Relaxed structures from a DFT study of interstitial Mo at the Frank partial of interstitial type in Si (Fd-3m)

They can include metastable forms and reference structures, such as a clean host or a free molecule. Learned potentials proposed many of the starting structures, and made any amorphous part.

The defect in the dipole's cell (MoSi624), relaxed in r2SCAN:
625
Lattice="20.0514 -20.3168 -0.0005 20.2121 20.3168 -0.0013 0 0 15.3992" pbc="T T T"
Si 25.358 -12.402 0.017
Si 18.647 -9.761 0.019
Si 14.126 -9.148 0.007
Si 20.895 -9.019 0.035
Si 14.139 -6.76 0.043
Si 25.567 6.799 0.036
Si 18.8 9.02 0.034
Si 25.582 9.19 0
Si 21.048 9.772 0.015
Si 14.333 12.402 0.014
Si 25.37 -10.061 0.05
Si 27.656 -9.536 0.092
Si 27.651 -7.158 0.101
Si 20.916 -6.67 0.071
Si 29.919 -6.594 0.103
Si 23.194 -5.994 0.086
Si 16.374 -5.893 0.064
Si 29.942 -4.209 0.122
Si 23.237 -3.622 0.119
Si 16.387 -3.515 0.113
Si 25.523 -2.94 0.13
Si 11.801 -2.81 0.119
Si 18.666 -2.737 0.118
Si 27.799 0.002 0.094
Si 21.046 2.75 0.115
Si 27.964 2.994 0.142
Si 23.324 3.532 0.102
Si 16.456 3.603 0.131
Si 23.336 5.914 0.059
Si 16.499 5.979 0.092
Si 9.78 6.556 0.125
Si 18.778 6.669 0.072
Si 12.045 7.135 0.11
Si 12.041 9.515 0.09
Si 14.322 10.057 0.051
Si 25.495 -0.525 0.208
Si 18.718 -0.365 0.181
Si 20.995 0.377 0.175
Si 14.17 2.892 0.16
Si 9.76 4.16 0.172
Si 14.178 0.472 0.274
Si 11.916 -0.295 0.423
Mo 29.357 1.232 1.372
Si 8.296 -1.337 1.473
Si 6.008 -1.135 1.6
Si 33.699 -1.146 1.631
Si 33.883 1.109 1.636
Si 35.823 -1.955 1.736
Si 5.953 1.126 1.657
Si 31.674 1.474 1.674
Si 3.843 1.954 1.743
Si 37.81 1.983 1.744
Si 22.077 18.351 1.736
Si 19.744 -19.147 1.757
Si 17.562 -15.992 1.846
Si 6.383 -4.761 1.843
Si 8.503 -3.631 1.842
Si 22.126 16.01 1.837
Si 19.928 19.158 1.755
Si 24.119 -16.064 1.872
Si 19.758 -15.203 1.86
Si 26.444 -13.257 1.941
Si 13.093 -13.176 1.883
Si 19.756 -12.872 1.901
Si 15.277 -12.217 1.899
Si 21.991 -12.147 1.919
Si 15.279 -9.861 1.931
Si 10.812 -9.559 1.899
Si 17.507 -9.013 1.948
Si 10.856 -7.183 1.893
Si 33.32 -4.72 1.888
Si 35.621 -4.255 1.867
Si 31.192 3.749 1.914
Si 6.363 4.736 1.898
Si 33.332 4.818 1.857
Si 28.846 7.244 1.902
Si 22.197 9.033 1.942
Si 28.886 9.616 1.901
Si 24.424 9.895 1.924
Si 17.703 12.155 1.915
Si 24.43 12.252 1.887
Si 19.937 12.884 1.895
Si 26.612 13.231 1.869
Si 13.247 13.266 1.936
Si 19.933 15.215 1.853
Si 28.742 -10.449 2.021
Si 22.012 -9.812 1.957
Si 24.288 -9.189 1.978
Si 31.002 -7.509 2.021
Si 24.311 -6.827 2.009
Si 17.523 -6.651 1.986
Si 26.593 -6.212 2.03
Si 12.98 -6.025 1.972
Si 19.785 -5.88 2
Si 12.969 -3.59 2.034
Si 19.821 -3.516 2.038
Si 22.112 -2.789 2.048
Si 15.231 -2.735 2.045
Si 24.484 2.761 2.032
Si 19.891 3.529 2.037
Si 26.718 3.68 2.024
Si 19.921 5.893 1.999
Si 26.712 6.1 1.985
Si 13.112 6.202 2.038
Si 22.183 6.67 1.981
Si 15.391 6.826 2.013
Si 8.697 7.489 2.035
Si 15.411 9.19 1.978
Si 17.685 9.819 1.955
Si 10.959 10.432 2.018
Si 26.633 -3.805 2.061
Si 28.934 -3.22 2.102
Si 22.155 -0.409 2.097
Si 17.577 0.422 2.113
Si 24.434 0.356 2.131
Si 17.602 2.798 2.058
Si 10.794 3.153 2.131
Si 13.074 3.796 2.076
Si 15.31 -0.34 2.17
Si 10.876 0.717 2.424
Si 28.941 -0.839 2.574
Si 8.824 -0.068 3.336
Si 5.028 -1.923 3.547
Si 30.897 0.145 3.475
Si 32.555 -1.552 3.591
Si 7.151 1.595 3.578
Si 34.71 1.958 3.617
Si 20.757 -18.343 3.688
Si 2.872 -1.158 3.651
Si 36.823 -1.145 3.666
Si 2.842 1.155 3.668
Si 36.849 1.17 3.682
Si 18.912 18.353 3.683
Si 20.832 -16.001 3.781
Si 23.049 -15.265 3.799
Si 16.477 -15.219 3.78
Si 23.081 -12.952 3.841
Si 16.44 -12.897 3.82
Si 18.652 -12.095 3.832
Si 11.959 -10.214 3.826
Si 9.707 -6.53 3.807
Si 5.179 -4.212 3.759
Si 9.726 -4.142 3.791
Si 32.246 -3.849 3.812
Si 7.447 3.879 3.819
Si 29.965 4.236 3.841
Si 34.521 4.247 3.774
Si 29.983 6.614 3.834
Si 32.131 7.743 3.813
Si 27.738 10.269 3.826
Si 21.05 12.113 3.824
Si 27.782 12.63 3.801
Si 23.261 12.924 3.809
Si 16.613 12.957 3.838
Si 23.223 15.245 3.767
Si 16.641 15.271 3.797
Si 18.857 16.011 3.775
Si 25.36 -12.397 3.866
Si 25.376 -10.054 3.901
Si 18.654 -9.755 3.869
Si 27.66 -9.527 3.941
Si 14.121 -9.154 3.859
Si 20.902 -9.009 3.885
Si 14.137 -6.764 3.894
Si 20.927 -6.658 3.921
Si 23.207 -5.973 3.936
Si 16.372 -5.895 3.915
Si 27.916 2.853 3.933
Si 23.334 5.916 3.91
Si 16.499 5.979 3.941
Si 18.778 6.669 3.921
Si 25.559 6.819 3.903
Si 18.8 9.02 3.883
Si 25.576 9.205 3.862
Si 12.042 9.515 3.94
Si 21.048 9.772 3.864
Si 14.323 10.057 3.9
Si 14.334 12.402 3.861
Si 27.659 -7.145 3.953
Si 29.928 -6.58 3.968
Si 29.944 -4.192 4.012
Si 23.252 -3.597 3.971
Si 16.387 -3.516 3.962
Si 25.54 -2.89 3.992
Si 11.8 -2.809 3.969
Si 18.666 -2.737 3.967
Si 18.723 -0.365 4.026
Si 21.004 0.377 4.017
Si 21.045 2.751 3.966
Si 14.17 2.891 4.009
Si 23.323 3.532 3.953
Si 16.456 3.603 3.98
Si 9.76 4.16 4.022
Si 9.78 6.556 3.974
Si 12.045 7.135 3.96
Si 25.542 -0.467 4.092
Si 14.177 0.471 4.121
Si 11.916 -0.295 4.272
Si 27.809 0.289 4.27
Si 8.292 -1.337 5.324
Si 31.417 1.392 5.422
Si 6.004 -1.134 5.451
Si 33.738 -1.103 5.537
Si 5.949 1.126 5.508
Si 33.699 1.159 5.499
Si 19.763 -19.148 5.619
Si 35.844 -1.943 5.604
Si 3.838 1.954 5.596
Si 37.836 1.983 5.617
Si 22.077 18.35 5.585
Si 19.928 19.157 5.606
Si 24.118 -16.064 5.722
Si 17.567 -15.991 5.699
Si 19.761 -15.201 5.711
Si 13.089 -13.191 5.732
Si 15.272 -12.222 5.748
Si 10.809 -9.561 5.75
Si 10.856 -7.185 5.742
Si 6.382 -4.759 5.695
Si 33.328 -4.724 5.738
Si 35.623 -4.244 5.718
Si 8.502 -3.63 5.693
Si 31.194 3.691 5.725
Si 6.363 4.736 5.747
Si 33.318 4.801 5.709
Si 24.426 12.258 5.742
Si 19.938 12.884 5.745
Si 26.61 13.234 5.722
Si 19.934 15.215 5.705
Si 22.127 16.009 5.687
Si 26.444 -13.256 5.79
Si 19.76 -12.87 5.752
Si 21.994 -12.144 5.769
Si 15.278 -9.866 5.78
Si 22.014 -9.809 5.807
Si 24.29 -9.184 5.827
Si 17.506 -9.014 5.797
Si 17.522 -6.653 5.835
Si 12.979 -6.026 5.822
Si 19.785 -5.881 5.849
Si 19.92 5.894 5.849
Si 26.722 6.055 5.818
Si 22.181 6.67 5.832
Si 28.83 7.245 5.762
Si 22.195 9.034 5.794
Si 15.412 9.189 5.826
Si 28.881 9.618 5.754
Si 17.687 9.817 5.805
Si 24.418 9.904 5.782
Si 17.705 12.153 5.765
Si 13.252 13.263 5.785
Si 28.743 -10.447 5.869
Si 31.007 -7.51 5.875
Si 24.312 -6.821 5.858
Si 26.593 -6.204 5.879
Si 26.63 -3.794 5.91
Si 12.969 -3.591 5.883
Si 19.818 -3.517 5.887
Si 22.107 -2.789 5.898
Si 15.23 -2.735 5.893
Si 24.479 2.748 5.883
Si 17.6 2.798 5.907
Si 19.889 3.529 5.887
Si 26.741 3.609 5.87
Si 13.075 3.794 5.924
Si 13.113 6.199 5.886
Si 15.392 6.825 5.862
Si 8.697 7.49 5.884
Si 10.96 10.43 5.869
Si 28.907 -3.147 5.955
Si 22.137 -0.412 5.951
Si 15.309 -0.341 6.017
Si 17.576 0.422 5.958
Si 24.406 0.351 5.992
Si 10.795 3.152 5.981
Si 28.822 -0.698 6.278
Si 10.878 0.716 6.272
Si 8.826 -0.068 7.184
Si 30.856 0.087 7.239
Si 5.023 -1.922 7.399
Si 7.153 1.595 7.425
Si 34.667 1.949 7.442
Si 32.528 -1.58 7.451
Si 2.865 -1.159 7.505
Si 36.836 -1.142 7.533
Si 2.844 1.154 7.525
Si 36.816 1.171 7.523
Si 18.922 18.355 7.541
Si 20.76 -18.344 7.551
Si 20.833 -16.002 7.632
Si 23.049 -15.265 7.649
Si 16.473 -15.223 7.63
Si 5.177 -4.21 7.61
Si 9.727 -4.144 7.64
Si 34.517 4.24 7.624
Si 23.221 15.249 7.62
Si 16.642 15.273 7.646
Si 18.857 16.012 7.626
Si 23.081 -12.952 7.691
Si 16.436 -12.901 7.668
Si 25.36 -12.397 7.716
Si 18.648 -12.097 7.68
Si 11.956 -10.223 7.674
Si 25.375 -10.055 7.749
Si 18.652 -9.757 7.718
Si 14.118 -9.16 7.708
Si 20.9 -9.011 7.734
Si 14.135 -6.768 7.743
Si 9.707 -6.532 7.657
Si 32.248 -3.872 7.663
Si 7.447 3.879 7.668
Si 29.964 4.187 7.664
Si 29.985 6.576 7.668
Si 25.565 6.789 7.743
Si 32.124 7.731 7.658
Si 18.799 9.02 7.734
Si 25.58 9.185 7.704
Si 21.046 9.772 7.716
Si 14.324 10.054 7.749
Si 27.735 10.267 7.678
Si 21.048 12.113 7.676
Si 14.337 12.4 7.711
Si 27.781 12.628 7.652
Si 23.258 12.929 7.662
Si 16.615 12.958 7.687
Si 27.66 -9.528 7.789
Si 27.656 -7.146 7.799
Si 20.924 -6.66 7.77
Si 29.921 -6.568 7.806
Si 23.203 -5.974 7.786
Si 16.37 -5.898 7.763
Si 29.937 -4.168 7.841
Si 23.246 -3.598 7.821
Si 16.384 -3.518 7.811
Si 25.531 -2.889 7.841
Si 11.801 -2.81 7.819
Si 18.662 -2.739 7.815
Si 21.043 2.749 7.815
Si 27.899 2.833 7.814
Si 23.322 3.53 7.804
Si 16.457 3.603 7.831
Si 23.332 5.912 7.76
Si 16.499 5.979 7.791
Si 9.78 6.554 7.823
Si 18.777 6.669 7.772
Si 12.047 7.129 7.807
Si 12.045 9.506 7.785
Si 18.711 -0.367 7.875
Si 20.985 0.376 7.866
Si 14.17 2.891 7.859
Si 9.76 4.159 7.871
Si 25.522 -0.464 7.95
Si 14.179 0.471 7.971
Si 11.917 -0.295 8.121
Si 27.779 0.311 8.11
Si 8.296 -1.336 9.172
Si 31.379 1.361 9.213
Si 6.008 -1.134 9.299
Si 33.667 1.152 9.333
Si 33.717 -1.111 9.389
Si 5.958 1.127 9.358
Si 3.849 1.954 9.445
Si 22.071 18.353 9.444
Si 19.736 -19.148 9.469
Si 17.561 -15.995 9.549
Si 6.382 -4.759 9.544
Si 8.502 -3.63 9.541
Si 35.827 -1.943 9.456
Si 37.8 1.979 9.465
Si 22.124 16.012 9.539
Si 19.92 19.158 9.469
Si 24.119 -16.064 9.571
Si 19.756 -15.205 9.561
Si 26.444 -13.258 9.639
Si 13.083 -13.199 9.578
Si 19.755 -12.874 9.601
Si 15.266 -12.227 9.595
Si 21.99 -12.148 9.618
Si 15.274 -9.87 9.629
Si 10.809 -9.566 9.597
Si 17.502 -9.018 9.646
Si 10.856 -7.188 9.59
Si 33.33 -4.735 9.591
Si 35.623 -4.246 9.567
Si 31.191 3.662 9.559
Si 6.363 4.735 9.596
Si 33.309 4.792 9.554
Si 28.838 7.225 9.601
Si 22.196 9.031 9.643
Si 28.885 9.604 9.598
Si 24.422 9.894 9.624
Si 17.703 12.155 9.617
Si 24.429 12.252 9.587
Si 19.936 12.885 9.597
Si 26.609 13.234 9.571
Si 13.253 13.255 9.635
Si 19.931 15.217 9.557
Si 28.742 -10.453 9.716
Si 22.01 -9.814 9.656
Si 24.286 -9.191 9.676
Si 31.008 -7.528 9.703
Si 24.306 -6.828 9.706
Si 17.518 -6.657 9.684
Si 26.587 -6.215 9.726
Si 12.978 -6.028 9.671
Si 19.78 -5.885 9.698
Si 12.969 -3.592 9.733
Si 19.811 -3.522 9.736
Si 22.096 -2.794 9.747
Si 15.23 -2.736 9.744
Si 24.471 2.745 9.739
Si 19.892 3.528 9.739
Si 26.732 3.608 9.731
Si 19.92 5.892 9.7
Si 26.721 6.051 9.673
Si 13.113 6.199 9.737
Si 22.183 6.668 9.683
Si 15.391 6.826 9.713
Si 8.696 7.487 9.732
Si 15.411 9.19 9.678
Si 17.685 9.819 9.656
Si 10.961 10.418 9.707
Si 26.623 -3.807 9.751
Si 28.903 -3.168 9.793
Si 22.112 -0.416 9.798
Si 24.37 0.346 9.836
Si 17.573 0.421 9.81
Si 17.602 2.798 9.758
Si 10.795 3.153 9.831
Si 13.075 3.794 9.775
Si 15.307 -0.341 9.868
Si 28.823 -0.716 10.071
Si 10.879 0.716 10.122
Si 8.828 -0.07 11.035
Si 30.832 0.099 11.073
Si 5.031 -1.923 11.247
Si 32.497 -1.579 11.301
Si 7.157 1.595 11.278
Si 34.611 1.938 11.297
Si 20.764 -18.344 11.387
Si 2.876 -1.157 11.353
Si 36.801 -1.143 11.395
Si 2.848 1.154 11.368
Si 36.773 1.17 11.374
Si 18.896 18.357 11.398
Si 20.831 -16.003 11.481
Si 23.048 -15.268 11.499
Si 16.464 -15.228 11.477
Si 23.077 -12.956 11.54
Si 16.431 -12.906 11.515
Si 18.643 -12.102 11.529
Si 11.956 -10.224 11.522
Si 9.707 -6.532 11.504
Si 5.178 -4.211 11.459
Si 9.727 -4.144 11.489
Si 32.245 -3.878 11.509
Si 7.447 3.879 11.518
Si 29.971 4.174 11.505
Si 34.507 4.234 11.471
Si 29.99 6.567 11.513
Si 32.124 7.73 11.505
Si 27.739 10.262 11.521
Si 21.049 12.112 11.524
Si 27.783 12.625 11.498
Si 23.261 12.924 11.508
Si 16.611 12.96 11.539
Si 23.223 15.245 11.467
Si 16.638 15.275 11.498
Si 18.852 16.013 11.477
Si 25.357 -12.404 11.564
Si 25.369 -10.064 11.598
Si 18.647 -9.762 11.567
Si 27.654 -9.542 11.637
Si 14.118 -9.16 11.556
Si 20.895 -9.017 11.583
Si 27.648 -7.166 11.644
Si 14.135 -6.769 11.592
Si 20.917 -6.667 11.619
Si 29.923 -6.623 11.633
Si 23.195 -5.986 11.634
Si 16.37 -5.898 11.613
Si 29.944 -4.253 11.641
Si 23.335 5.912 11.612
Si 16.498 5.979 11.641
Si 18.778 6.668 11.621
Si 25.566 6.798 11.592
Si 18.799 9.02 11.583
Si 25.58 9.189 11.551
Si 12.042 9.512 11.636
Si 21.047 9.771 11.564
Si 14.323 10.056 11.601
Si 14.333 12.401 11.566
Si 23.234 -3.611 11.667
Si 16.383 -3.519 11.662
Si 25.517 -2.915 11.683
Si 11.801 -2.809 11.668
Si 18.661 -2.74 11.667
Si 18.709 -0.367 11.728
Si 20.982 0.376 11.72
Si 21.046 2.749 11.669
Si 27.904 2.815 11.661
Si 14.17 2.891 11.709
Si 23.328 3.528 11.663
Si 16.456 3.603 11.68
Si 9.76 4.16 11.721
Si 9.78 6.555 11.674
Si 12.046 7.133 11.658
Si 25.484 -0.492 11.773
Si 14.179 0.471 11.822
Si 27.724 0.266 11.875
Si 11.917 -0.295 11.972
Si 8.297 -1.337 13.023
Si 6.009 -1.134 13.149
Si 31.29 1.34 13.11
Si 5.955 1.126 13.208
Si 33.591 1.15 13.189
Si 19.751 -19.149 13.305
Si 35.772 -1.932 13.319
Si 33.644 -1.11 13.266
Si 3.844 1.954 13.294
Si 37.82 1.98 13.286
Si 22.081 18.349 13.285
Si 19.933 19.157 13.306
Si 24.119 -16.064 13.421
Si 17.559 -15.996 13.395
Si 19.754 -15.207 13.41
Si 13.084 -13.196 13.426
Si 19.751 -12.878 13.45
Si 15.267 -12.226 13.443
Si 10.81 -9.562 13.445
Si 10.856 -7.185 13.439
Si 6.384 -4.761 13.393
Si 33.321 -4.724 13.446
Si 35.614 -4.241 13.418
Si 8.503 -3.631 13.391
Si 31.188 3.658 13.411
Si 6.363 4.735 13.447
Si 33.301 4.794 13.398
Si 28.847 7.228 13.447
Si 28.887 9.605 13.444
Si 24.429 12.253 13.436
Si 19.937 12.884 13.445
Si 26.612 13.231 13.418
Si 19.932 15.216 13.404
Si 22.126 16.008 13.386
Si 26.443 -13.258 13.49
Si 21.984 -12.156 13.468
Si 15.275 -9.869 13.478
Si 22.001 -9.824 13.506
Si 24.275 -9.209 13.525
Si 17.503 -9.018 13.495
Si 17.519 -6.656 13.534
Si 12.979 -6.026 13.521
Si 19.781 -5.886 13.548
Si 19.92 5.893 13.549
Si 26.727 6.054 13.515
Si 22.182 6.67 13.531
Si 22.196 9.033 13.492
Si 15.411 9.19 13.528
Si 17.686 9.818 13.505
Si 24.422 9.897 13.473
Si 17.704 12.153 13.464
Si 13.246 13.263 13.489
Si 28.741 -10.451 13.569
Si 31.002 -7.519 13.564
Si 24.288 -6.852 13.555
Si 26.564 -6.255 13.574
Si 26.593 -3.864 13.589
Si 12.969 -3.591 13.583
Si 19.813 -3.522 13.587
Si 28.885 -3.33 13.568
Si 22.101 -2.797 13.598
Si 15.231 -2.735 13.594
Si 22.118 -0.418 13.649
Si 24.495 2.743 13.593
Si 17.601 2.798 13.608
Si 19.889 3.529 13.588
Si 26.761 3.618 13.581
Si 13.074 3.796 13.625
Si 13.112 6.202 13.588
Si 15.391 6.826 13.563
Si 8.696 7.488 13.583
Si 10.959 10.425 13.564
Si 28.817 -0.962 13.661
Si 15.308 -0.341 13.72
Si 24.38 0.339 13.676
Si 17.575 0.422 13.664
Si 10.795 3.153 13.681
Si 10.879 0.717 13.972
Si 8.827 -0.069 14.885
Si 30.54 0.081 14.938
Si 5.029 -1.923 15.096
Si 7.155 1.595 15.127
Si 34.668 1.96 15.076
Si 20.758 -18.344 15.236
Si 32.36 -1.515 15.159
Si 2.873 -1.158 15.201
Si 36.828 -1.143 15.218
Si 2.843 1.154 15.218
Si 36.817 1.172 15.197
Si 18.916 18.354 15.232
Si 20.831 -16.003 15.33
Si 23.048 -15.267 15.349
Si 16.468 -15.224 15.327
Si 5.179 -4.212 15.308
Si 9.727 -4.144 15.339
Si 34.508 4.244 15.314
Si 27.784 12.624 15.347
Si 23.223 15.245 15.317
Si 16.638 15.271 15.342
Si 18.854 16.012 15.324
Si 23.078 -12.955 15.39
Si 16.431 -12.902 15.365
Si 18.644 -12.101 15.379
Si 11.967 -10.2 15.373
Si 9.708 -6.533 15.355
Si 32.24 -3.84 15.36
Si 7.447 3.879 15.368
Si 30.006 4.266 15.359
Si 30.024 6.631 15.367
Si 32.147 7.764 15.355
Si 27.741 10.261 15.37
Si 21.05 12.113 15.374
Si 23.261 12.924 15.358
Si 16.612 12.958 15.385
